Relaxed structures from a DFT study of an O vacancy near the interface of amorphous ZrO2 on amorphous Al2O3

They can include metastable forms and reference structures, such as a clean host or a free molecule. Learned potentials proposed many of the starting structures, and made any amorphous part.

A periodic cell (Al52O157Zr40, charge +1, net moment 1 μB), relaxed in HSE06:
249
Lattice="11 0 0 0 11 0 0 0 23.5601" pbc="T T T"
Al 3.279 7.106 0.034
O 0.701 4.481 0.15
Zr 0.007 6.527 0.157
Zr 4.592 2.236 0.42
Zr 1.077 9.43 0.358
O 9.602 3.056 0.519
O 3.727 5.375 0.512
O 2.263 0.123 0.571
O 7.107 7.213 0.55
Zr 8.096 1.79 0.801
O 10.067 8.256 1.03
Zr 8.023 8.888 0.994
Zr 4.455 9.967 1.017
O 1.629 7.518 1.267
O 4.345 7.724 1.406
O 8.552 10.939 1.427
O 7.399 4.944 1.608
O 0.85 1.937 1.66
O 6.296 9.785 1.688
Zr 5.31 5.764 1.898
O 4.33 1.038 1.982
O 4.966 3.648 2.039
O 10.209 5.823 2.101
Zr 10.998 3.794 2.177
O 0.727 9.778 2.37
O 6.933 1.594 2.606
Zr 2.05 0.558 2.728
O 3.295 9.823 2.672
Zr 10.597 8.064 3.046
O 8.492 8.905 3.076
O 1.558 4.272 3.196
Zr 2.928 7.887 3.22
Zr 8.281 5.316 3.386
O 3.878 6.091 3.359
O 6.633 6.653 3.415
Zr 7.453 10.747 3.364
Zr 5.168 2.357 3.59
O 9.485 3.582 3.578
O 1.19 7.086 3.962
O 3.23 1.633 4.053
O 9.031 0.732 4.211
O 6.979 3.932 4.257
O 0.959 0.713 4.444
O 9.39 6.93 4.391
O 6.087 9.579 4.408
O 4.45 3.873 4.749
Zr 2.711 4.912 4.651
Zr 7.479 7.921 4.867
Zr 8.353 2.501 5.048
O 10.862 8.967 4.965
O 3.453 8.367 5.101
O 6.459 1.535 5.24
Zr 10.366 10.839 5.524
O 8.456 9.666 5.652
O 1.885 3.366 5.813
O 7.562 5.983 5.772
Zr 2.332 1.374 5.903
Zr 5.88 4.733 6.041
Zr 0.022 7.129 6.002
Zr 4.799 9.467 6.043
O 4.136 0.413 6.152
O 1.691 5.89 6.186
O 9.974 1.89 6.348
O 10.284 5.165 6.373
O 4.248 5.939 6.426
O 6.51 8.316 6.617
O 7.769 3.49 6.748
O 1.249 10.9 6.756
O 4.91 3.343 7.28
Zr 0.786 4.139 7.345
Zr 5.755 1.455 7.391
O 1.16 8.116 7.41
Zr 8.546 5.244 7.559
Zr 2.997 6.902 7.626
Zr 7.795 9.719 7.558
O 9.889 10.429 7.58
O 9.466 7.292 7.679
O 7.777 0.82 7.762
O 5.817 10.364 7.761
O 3.803 8.756 7.949
O 1.467 2.311 8.118
O 6.483 5.329 8.052
Zr 9.525 1.651 8.356
Zr 0.693 9.9 8.378
O 10.053 3.72 8.524
O 1.503 5.584 8.622
O 3.992 0.959 8.671
O 6.178 2.43 9.176
Zr 5.219 4.274 9.167
Zr 4.391 10.067 9.448
O 3.911 6.238 9.495
O 8.293 9.09 9.486
O 8.699 5.594 9.611
O 10.665 0.595 9.709
O 2.139 10.5 9.729
Zr 2.558 1.853 9.768
O 3.308 3.711 9.816
Zr 9.541 7.459 9.772
O 0.155 8.667 9.982
O 8.844 2.322 10.309
O 6.129 10.89 10.276
O 5.719 8.406 10.438
Zr 2.181 5.435 10.519
Zr 9.722 4.174 10.762
O 0.889 3.869 10.864
Zr 6.183 1.761 11.095
O 5.94 3.945 11.073
O 4.202 1.403 11.241
O 10.623 6.144 11.228
O 2.192 7.389 11.249
Zr 7.207 9.475 11.205
O 3.66 9.392 11.299
Zr 1.601 9.294 11.428
Zr 9.907 0.93 11.603
Zr 4.348 7.444 11.627
O 8.67 7.864 11.748
O 1.825 1.557 11.806
O 7.921 0.477 11.989
O 3.532 5.537 12.153
O 8.448 4.508 12.314
O 6.202 6.476 12.316
O 10.977 10.314 12.276
Al 1.123 3.032 12.44
Al 6.666 4.752 12.411
O 10.415 2.679 12.464
Al 10.052 7.065 12.648
Al 3.269 0.851 12.701
O 6.327 2.164 13.109
O 6.958 9.054 13.213
Al 7.402 7.315 13.309
O 2.183 10.272 13.361
O 4.711 10.934 13.38
O 1.704 4.19 13.605
O 3.962 7.998 13.696
Al 7.853 1.317 13.755
Al 3.003 5.43 13.807
O 9.603 0.627 13.895
O 8.912 6.464 13.899
Al 0.354 10.712 14.041
O 3.465 1.91 14.131
O 6.77 4.592 14.171
Al 8.576 4.553 14.333
Al 3.744 9.783 14.305
Al 5.24 1.42 14.363
O 8.574 2.768 14.525
O 4.471 5.524 14.747
O 0.851 1.357 14.778
O 6.8 0.437 14.884
Al 10.157 2.063 14.949
Al 6.732 9.675 14.882
O 6.671 7.265 15.006
Al 4.863 7.325 15.128
O 10.453 4.196 15.238
O 2.041 6.069 15.187
Al 5.58 4.375 15.424
Al 1.192 4.491 15.377
O 10.859 9.672 15.374
O 5.11 9.269 15.524
Al 2.475 1.532 15.707
O 3.269 10.843 15.729
O 5.288 2.65 15.764
O 8.169 9.191 15.821
O 2.222 3.326 16.128
O 8.332 5.286 16.133
Al 8.127 7.343 16.133
O 9.703 1.268 16.487
O 9.905 7.168 16.491
Al 9.266 10.458 16.531
Al 10.082 5.367 16.696
Al 0.043 8.508 16.693
O 4.16 7.202 16.782
Al 2.43 6.352 16.957
O 5.819 4.897 17.133
Al 4.295 10.271 17.123
O 0.79 5.362 17.211
O 1.553 7.882 17.398
Al 5.557 2.265 17.484
O 2.666 1.528 17.621
O 7.27 2.882 17.638
Al 7.537 4.719 17.626
O 7.255 7.164 17.699
O 8.011 0.055 17.786
O 5.387 0.574 17.758
Al 8.581 1.712 17.759
O 10.312 9.734 17.786
Al 2.55 3.313 17.893
Al 5.494 7.551 17.953
O 3.142 5.118 18.078
O 5.408 9.247 18.149
O 9.671 4.484 18.207
O 2.878 10.054 18.25
O 4.422 3.124 18.619
Al 4.832 4.932 18.665
Al 6.677 10.377 18.756
Al 2.068 8.683 18.892
O 1.162 3.463 19.041
Al 2.666 0.545 19.222
Al 0.22 4.945 19.152
O 9.152 2.117 19.347
O 7.625 5.172 19.326
O 5.192 6.551 19.338
Al 10.652 10.407 19.383
Al 7.929 7.094 19.454
O 0.843 0.668 19.552
O 7.521 8.983 19.617
O 9.629 7.042 19.697
Al 8.824 3.897 19.836
O 0.639 9.034 19.861
O 1.08 6.251 20.042
O 2.985 7.932 20.161
O 6.643 0.47 20.284
O 2.724 1.982 20.331
Al 0.962 2.27 20.344
O 5.298 4.433 20.469
Al 3.929 3.201 20.567
Al 10.969 7.573 20.587
O 3.705 10.633 20.638
O 9.447 10.843 20.564
Al 8.222 1.298 20.701
O 10.313 4.238 20.753
Al 2.644 6.302 20.963
O 7.818 3.065 21.074
O 7.149 7.077 21.128
Al 5.678 6.102 21.16
O 2.9 4.505 21.295
Al 7.158 8.819 21.318
Al 5.187 0.306 21.412
Al 3.896 8.911 21.355
O 5 2.244 21.615
O 5.572 9.41 21.731
Al 6.336 3.475 21.839
O 4.262 6.94 21.913
O 0.43 2.361 22.067
O 0.065 8.037 22.31
Al 9.481 10.645 22.303
O 8.414 1.022 22.491
Al 10.334 3.818 22.557
O 6.386 5.094 22.563
O 1.904 6.319 22.626
O 8.336 9.319 22.555
O 9.385 5.466 22.952
O 3.062 8.913 23.033
Al 2.453 4.526 23.08
O 0.009 10.927 23.083
O 4.978 0.362 23.2
O 2.726 2.754 23.411
Al 1.228 1.51 23.485
O 6.529 2.704 23.512
Al 7.725 5.668 23.547

A periodic cell (Al52O157Zr40), relaxed in HSE06:
249
Lattice="11 0 0 0 11 0 0 0 23.5601" pbc="T T T"
Al 7.736 5.668 -0.001
Al 3.277 7.11 0.038
O 0.706 4.483 0.149
Zr 0.013 6.53 0.162
Zr 4.598 2.235 0.422
Zr 1.083 9.432 0.37
O 9.607 3.057 0.518
O 3.729 5.376 0.508
O 7.128 7.218 0.548
O 2.267 0.123 0.579
Zr 8.103 1.787 0.809
O 10.082 8.259 1.041
Zr 8.033 8.896 1.008
Zr 4.463 9.964 1.023
O 1.653 7.52 1.246
O 4.358 7.727 1.398
O 8.568 10.938 1.425
O 7.405 4.943 1.616
O 0.852 1.935 1.668
O 6.303 9.79 1.696
Zr 5.315 5.756 1.893
O 4.335 1.034 1.982
O 4.971 3.636 2.029
O 10.217 5.827 2.102
Zr 0.001 3.799 2.181
O 0.735 9.774 2.377
O 6.939 1.584 2.595
Zr 2.048 0.554 2.745
O 3.302 9.822 2.675
Zr 10.603 8.054 3.064
O 8.486 8.91 3.084
O 1.567 4.28 3.172
Zr 2.94 7.884 3.225
O 3.884 6.084 3.342
Zr 8.275 5.31 3.412
O 6.625 6.652 3.403
Zr 7.45 10.748 3.393
Zr 5.168 2.333 3.588
O 9.487 3.579 3.582
O 1.206 7.093 3.926
O 3.237 1.601 4.068
O 9.047 0.719 4.215
O 6.971 3.905 4.248
O 9.386 6.931 4.389
O 6.078 9.566 4.416
O 0.959 0.698 4.461
Zr 2.72 4.911 4.649
O 4.444 3.846 4.725
Zr 7.469 7.918 4.863
Zr 8.359 2.482 5.048
O 10.862 8.95 4.983
O 3.446 8.356 5.115
O 6.473 1.487 5.205
Zr 10.369 10.823 5.555
O 7.566 5.955 5.723
O 8.452 9.659 5.65
O 1.873 3.358 5.773
Zr 2.321 1.362 5.933
Zr 5.872 4.717 6.011
Zr 10.984 7.132 6.053
Zr 4.793 9.453 6.067
O 4.128 0.396 6.168
O 1.663 5.89 6.158
O 10.265 5.15 6.344
O 4.223 5.915 6.319
O 9.983 1.885 6.353
O 6.509 8.29 6.615
O 7.78 3.464 6.739
O 1.232 10.885 6.778
O 4.911 3.318 7.251
Zr 0.772 4.121 7.313
Zr 5.742 1.421 7.411
O 1.15 8.105 7.437
Zr 8.543 5.231 7.546
Zr 2.996 6.877 7.577
Zr 7.787 9.708 7.563
O 9.877 10.415 7.603
O 7.766 0.806 7.747
O 9.461 7.267 7.673
O 5.81 10.337 7.774
O 6.478 5.318 7.988
O 3.803 8.728 7.956
O 1.519 2.304 8.072
Zr 9.503 1.662 8.362
Zr 0.689 9.887 8.43
O 10.057 3.727 8.513
O 1.495 5.55 8.576
O 3.996 0.928 8.686
Zr 5.221 4.263 9.128
O 6.178 2.404 9.169
O 3.964 6.073 9.285
O 8.241 9.073 9.483
Zr 4.345 10.029 9.499
O 8.634 5.579 9.591
O 10.687 0.648 9.696
O 2.137 10.492 9.735
Zr 2.537 1.792 9.766
O 3.335 3.639 9.833
Zr 9.493 7.435 9.83
O 0.088 8.679 10.016
O 8.833 2.34 10.292
O 6.095 10.896 10.285
Zr 2.284 5.383 10.431
O 5.653 8.439 10.452
Zr 9.716 4.225 10.774
O 0.903 3.921 10.856
O 2.335 7.387 10.943
Zr 6.151 1.766 11.098
O 5.905 3.953 11.059
O 10.524 6.152 11.208
Zr 7.199 9.505 11.213
O 4.181 1.38 11.256
O 3.594 9.434 11.403
Zr 1.507 9.18 11.547
Zr 9.904 0.988 11.598
Zr 4.337 7.518 11.709
O 1.816 1.586 11.816
O 8.652 7.913 11.764
O 7.915 0.491 11.982
O 3.518 5.602 12.16
O 8.397 4.501 12.301
O 6.21 6.51 12.308
O 10.979 10.414 12.259
O 10.415 2.745 12.45
Al 1.131 3.077 12.419
Al 6.627 4.78 12.387
Al 3.236 0.825 12.708
Al 10.264 7.22 12.699
O 6.311 2.163 13.112
O 6.928 9.069 13.206
Al 7.479 7.338 13.252
O 2.142 10.278 13.419
O 4.69 10.923 13.409
O 1.735 4.196 13.612
O 3.917 8.002 13.743
Al 7.85 1.348 13.763
Al 2.984 5.487 13.811
O 9.601 0.687 13.896
O 8.967 6.475 13.864
Al 0.33 10.748 14.048
O 3.452 1.894 14.142
O 6.731 4.605 14.15
Al 8.534 4.598 14.275
Al 3.714 9.793 14.343
Al 5.228 1.416 14.361
O 8.565 2.816 14.52
O 0.845 1.381 14.81
O 4.459 5.545 14.751
O 6.801 0.445 14.884
Al 6.732 9.68 14.878
Al 10.158 2.127 14.974
O 6.693 7.276 14.977
Al 4.887 7.331 15.143
O 2.033 6.056 15.226
O 10.508 4.128 15.295
Al 5.562 4.379 15.418
Al 1.232 4.457 15.37
O 10.822 9.73 15.406
O 5.114 9.269 15.539
Al 2.473 1.532 15.721
O 5.284 2.652 15.764
O 8.172 9.2 15.817
O 3.266 10.843 15.765
O 8.349 5.286 16.104
Al 8.143 7.345 16.104
O 2.272 3.333 16.152
O 9.693 1.286 16.489
O 9.92 7.166 16.481
Al 9.286 10.466 16.521
Al 10.1 5.356 16.681
Al 0.042 8.518 16.688
O 4.174 7.202 16.795
Al 2.428 6.352 16.982
O 5.832 4.897 17.126
Al 4.304 10.272 17.142
O 0.789 5.38 17.271
O 1.559 7.898 17.395
Al 5.565 2.267 17.481
O 2.664 1.528 17.644
O 7.274 2.883 17.639
Al 7.559 4.719 17.607
O 7.271 7.165 17.683
O 8.019 0.054 17.79
O 5.396 0.577 17.765
Al 8.581 1.711 17.764
O 10.309 9.731 17.801
Al 2.566 3.312 17.917
Al 5.512 7.555 17.954
O 3.155 5.125 18.108
O 9.658 4.477 18.194
O 5.418 9.249 18.165
O 2.888 10.055 18.27
O 4.436 3.127 18.624
Al 4.855 4.936 18.668
Al 6.693 10.375 18.761
Al 2.068 8.685 18.898
O 1.162 3.465 19.047
Al 0.225 4.956 19.133
Al 2.669 0.546 19.237
O 7.623 5.171 19.314
O 5.218 6.555 19.342
O 9.156 2.116 19.351
Al 7.936 7.088 19.446
Al 10.655 10.406 19.392
O 0.847 0.667 19.57
O 7.535 8.977 19.619
O 9.637 7.029 19.692
Al 8.825 3.899 19.83
O 0.642 9.032 19.871
O 1.085 6.25 20.048
O 2.993 7.93 20.159
O 6.652 0.468 20.288
O 2.729 1.989 20.337
Al 0.964 2.275 20.35
O 5.307 4.437 20.478
Al 3.939 3.204 20.572
Al 10.971 7.566 20.59
O 3.71 10.637 20.649
O 9.45 10.843 20.572
Al 8.228 1.3 20.705
O 10.312 4.237 20.75
Al 2.65 6.301 20.962
O 7.819 3.068 21.071
O 7.166 7.072 21.129
Al 5.69 6.105 21.167
O 2.908 4.505 21.298
Al 7.171 8.813 21.321
Al 5.197 0.303 21.416
Al 3.903 8.908 21.357
O 5.008 2.244 21.617
O 5.583 9.406 21.723
Al 6.343 3.477 21.847
O 4.269 6.941 21.913
O 0.435 2.364 22.073
O 0.058 8.032 22.311
Al 9.485 10.647 22.311
O 8.42 1.026 22.493
Al 10.338 3.822 22.557
O 6.395 5.097 22.573
O 1.909 6.318 22.621
O 8.342 9.321 22.56
O 9.392 5.465 22.954
O 3.07 8.918 23.03
Al 2.457 4.527 23.082
O 0.015 10.928 23.085
O 4.99 0.358 23.202
O 2.731 2.754 23.414
Al 1.232 1.511 23.495
O 6.537 2.701 23.512

A periodic cell (Al52O158Zr40), relaxed in r2SCAN:
250
Lattice="11 0 0 0 11 0 0 0 23.5601" pbc="T T T"
Al 3.269 7.136 0.019
O 0.699 4.507 0.125
Zr 0.013 6.558 0.141
Zr 4.589 2.299 0.42
Zr 1.09 9.457 0.374
O 9.611 3.091 0.5
O 3.716 5.4 0.492
O 2.288 0.146 0.583
O 7.099 7.229 0.583
Zr 8.1 1.824 0.812
Zr 8.043 8.91 1.046
Zr 4.454 9.997 0.984
O 10.093 8.283 1.061
O 1.677 7.534 1.216
O 4.362 7.773 1.359
O 8.566 10.964 1.444
O 7.434 4.939 1.607
O 0.841 1.934 1.67
O 6.291 9.816 1.711
Zr 5.325 5.806 1.865
O 4.321 1.111 1.992
O 4.981 3.701 2.008
O 10.216 5.851 2.112
Zr 10.984 3.801 2.16
O 0.799 9.741 2.42
O 6.945 1.648 2.599
O 3.363 9.885 2.684
Zr 2.078 0.589 2.778
O 1.583 4.283 3.115
Zr 10.631 8.001 3.083
O 8.479 8.931 3.125
Zr 2.933 7.936 3.179
O 3.894 6.147 3.33
Zr 8.251 5.301 3.42
O 6.622 6.654 3.406
Zr 7.378 10.786 3.374
Zr 5.14 2.418 3.595
O 9.472 3.549 3.577
O 1.256 6.994 3.854
O 3.24 1.65 4.113
O 8.992 0.632 4.32
O 6.933 3.91 4.264
O 9.374 6.916 4.419
O 0.976 0.69 4.514
O 6.102 9.572 4.48
Zr 2.613 5.043 4.616
O 4.378 3.964 4.689
Zr 7.454 7.927 4.899
O 10.945 8.914 4.991
Zr 8.338 2.47 5.061
O 3.393 8.382 5.092
O 6.429 1.469 5.162
Zr 10.41 10.773 5.591
O 1.832 3.405 5.709
O 7.496 5.96 5.775
O 8.57 9.467 5.797
Zr 2.332 1.386 6.01
Zr 5.767 4.772 6.022
O 4.137 0.36 6.141
Zr 4.739 9.4 6.113
O 1.534 5.946 6.197
Zr 10.826 7.143 6.151
O 10.034 1.939 6.338
O 10.139 5.137 6.343
O 4.117 5.954 6.453
O 6.462 8.267 6.673
O 7.701 3.408 6.755
O 1.289 10.837 6.845
O 4.81 3.246 7.181
Zr 0.689 4.084 7.231
Zr 5.728 1.385 7.315
O 1.042 8.087 7.543
O 7.771 0.755 7.608
Zr 8.442 5.199 7.592
Zr 7.773 9.645 7.637
Zr 2.838 6.895 7.728
O 9.369 7.26 7.748
O 9.922 10.464 7.666
O 5.774 10.34 7.829
O 1.485 2.299 7.983
O 6.386 5.239 8.035
O 3.722 8.742 7.995
Zr 9.499 1.593 8.306
O 9.95 3.686 8.498
Zr 0.719 9.883 8.534
O 3.845 0.945 8.627
O 1.518 5.402 8.569
O 6.135 2.313 9.14
Zr 5.094 4.103 9.088
O 4.077 5.995 9.435
Zr 4.316 10.108 9.508
O 8.589 5.557 9.643
O 8.422 9.229 9.558
O 10.875 0.737 9.702
Zr 2.336 1.761 9.786
O 3.209 3.606 9.886
O 2.162 10.455 9.9
Zr 9.502 7.407 9.96
O 0.076 8.682 10.146
O 8.724 2.159 10.203
O 5.824 8.398 10.16
O 2.294 7.369 10.316
O 6.073 10.872 10.322
Zr 2.089 5.304 10.506
O 0.761 3.688 10.667
Zr 9.555 4.027 10.658
Zr 6.106 1.724 11.099
O 5.746 3.894 11.053
Zr 4.479 7.211 11.067
O 4.092 1.277 11.193
O 10.7 5.96 11.173
Zr 7.21 9.462 11.21
O 3.712 9.098 11.373
Zr 9.934 0.798 11.574
Zr 1.609 8.942 11.601
O 8.488 7.765 11.652
O 1.738 1.623 11.922
O 7.942 0.436 12.02
O 8.266 4.4 12.225
O 3.3 5.812 12.184
O 6.185 6.467 12.235
O 10.221 2.634 12.319
Al 0.894 3.078 12.333
O 0.012 10.231 12.313
Al 6.519 4.708 12.37
Al 3.205 0.861 12.721
Al 10.859 6.196 12.92
O 1.197 7.371 12.994
O 6.364 2.197 13.086
Al 7.568 7.263 13.163
O 7.028 9.031 13.213
O 0.98 4.576 13.316
O 2.22 10.34 13.383
O 4.731 10.968 13.387
Al 7.93 1.375 13.734
O 9.229 6.218 13.742
Al 2.847 6.511 13.783
O 9.683 0.694 13.921
O 3.729 8.056 14.019
O 3.48 1.974 14.095
O 6.638 4.609 14.148
Al 0.392 10.768 14.053
Al 5.267 1.465 14.344
Al 8.423 4.57 14.276
Al 3.761 9.837 14.35
O 8.63 2.834 14.537
O 4.356 5.728 14.71
O 0.904 1.43 14.816
Al 6.822 9.736 14.837
O 6.865 0.499 14.867
O 6.823 7.218 14.916
Al 10.217 2.155 15.074
Al 1.309 4.449 15.13
Al 4.973 7.402 15.194
O 1.902 6.102 15.269
Al 5.38 4.477 15.375
O 10.905 9.731 15.4
O 10.658 3.993 15.506
O 5.24 9.302 15.535
Al 2.541 1.604 15.702
O 5.259 2.706 15.742
O 8.221 9.226 15.818
O 3.368 10.924 15.751
O 2.376 3.45 16.042
O 8.397 5.272 16.069
Al 8.168 7.386 16.143
O 9.945 7.168 16.429
O 9.732 1.279 16.535
Al 9.307 10.481 16.546
Al 10.164 5.329 16.703
Al 0.067 8.523 16.683
O 4.206 7.269 16.838
Al 2.384 6.381 17.025
O 5.828 4.931 17.089
Al 4.36 10.317 17.143
O 1.6 7.975 17.386
Al 5.57 2.322 17.456
O 0.77 5.524 17.455
O 2.636 1.626 17.596
O 7.286 2.897 17.62
Al 7.572 4.72 17.561
O 7.274 7.219 17.684
O 8.037 0.066 17.808
O 5.417 0.634 17.764
Al 8.592 1.729 17.782
O 10.315 9.719 17.807
Al 2.536 3.411 17.865
Al 5.515 7.612 17.997
O 3.181 5.17 18.105
O 9.635 4.476 18.199
O 5.428 9.305 18.209
O 2.909 10.133 18.239
O 4.447 3.166 18.616
Al 4.889 4.974 18.66
Al 6.716 10.408 18.792
Al 2.104 8.757 18.885
O 1.159 3.518 19.04
Al 2.67 0.616 19.197
Al 0.215 5.024 19.166
O 7.606 5.2 19.282
O 9.165 2.137 19.368
O 5.244 6.589 19.365
Al 10.665 10.432 19.387
O 0.844 0.71 19.524
Al 7.942 7.103 19.456
O 7.543 8.994 19.648
O 9.653 7.053 19.681
Al 8.821 3.932 19.817
O 0.678 9.08 19.876
O 1.091 6.298 20.095
O 3.031 7.967 20.123
O 6.669 0.503 20.299
O 2.726 2.022 20.326
Al 0.96 2.312 20.328
Al 3.946 3.234 20.539
O 5.326 4.466 20.476
Al 10.983 7.619 20.586
O 3.726 10.675 20.637
O 9.464 10.857 20.579
Al 8.243 1.332 20.723
O 10.304 4.29 20.745
Al 2.666 6.338 20.948
O 7.833 3.11 21.084
Al 5.692 6.132 21.178
O 7.189 7.078 21.157
O 2.92 4.536 21.28
Al 3.913 8.949 21.34
Al 5.205 0.352 21.416
Al 7.178 8.824 21.353
O 5.008 2.274 21.597
O 5.59 9.434 21.75
Al 6.34 3.51 21.839
O 4.271 6.974 21.91
O 0.422 2.385 22.051
O 0.048 8.093 22.31
Al 9.492 10.658 22.32
O 8.424 1.039 22.499
Al 10.333 3.85 22.535
O 6.369 5.124 22.596
O 1.907 6.35 22.602
O 8.354 9.33 22.586
O 9.381 5.502 22.942
O 3.057 8.951 23
Al 2.447 4.553 23.059
O 0.016 10.97 23.103
O 5.018 0.413 23.205
O 2.707 2.777 23.398
Al 1.228 1.525 23.485
O 6.542 2.738 23.5
Al 7.731 5.694 23.556
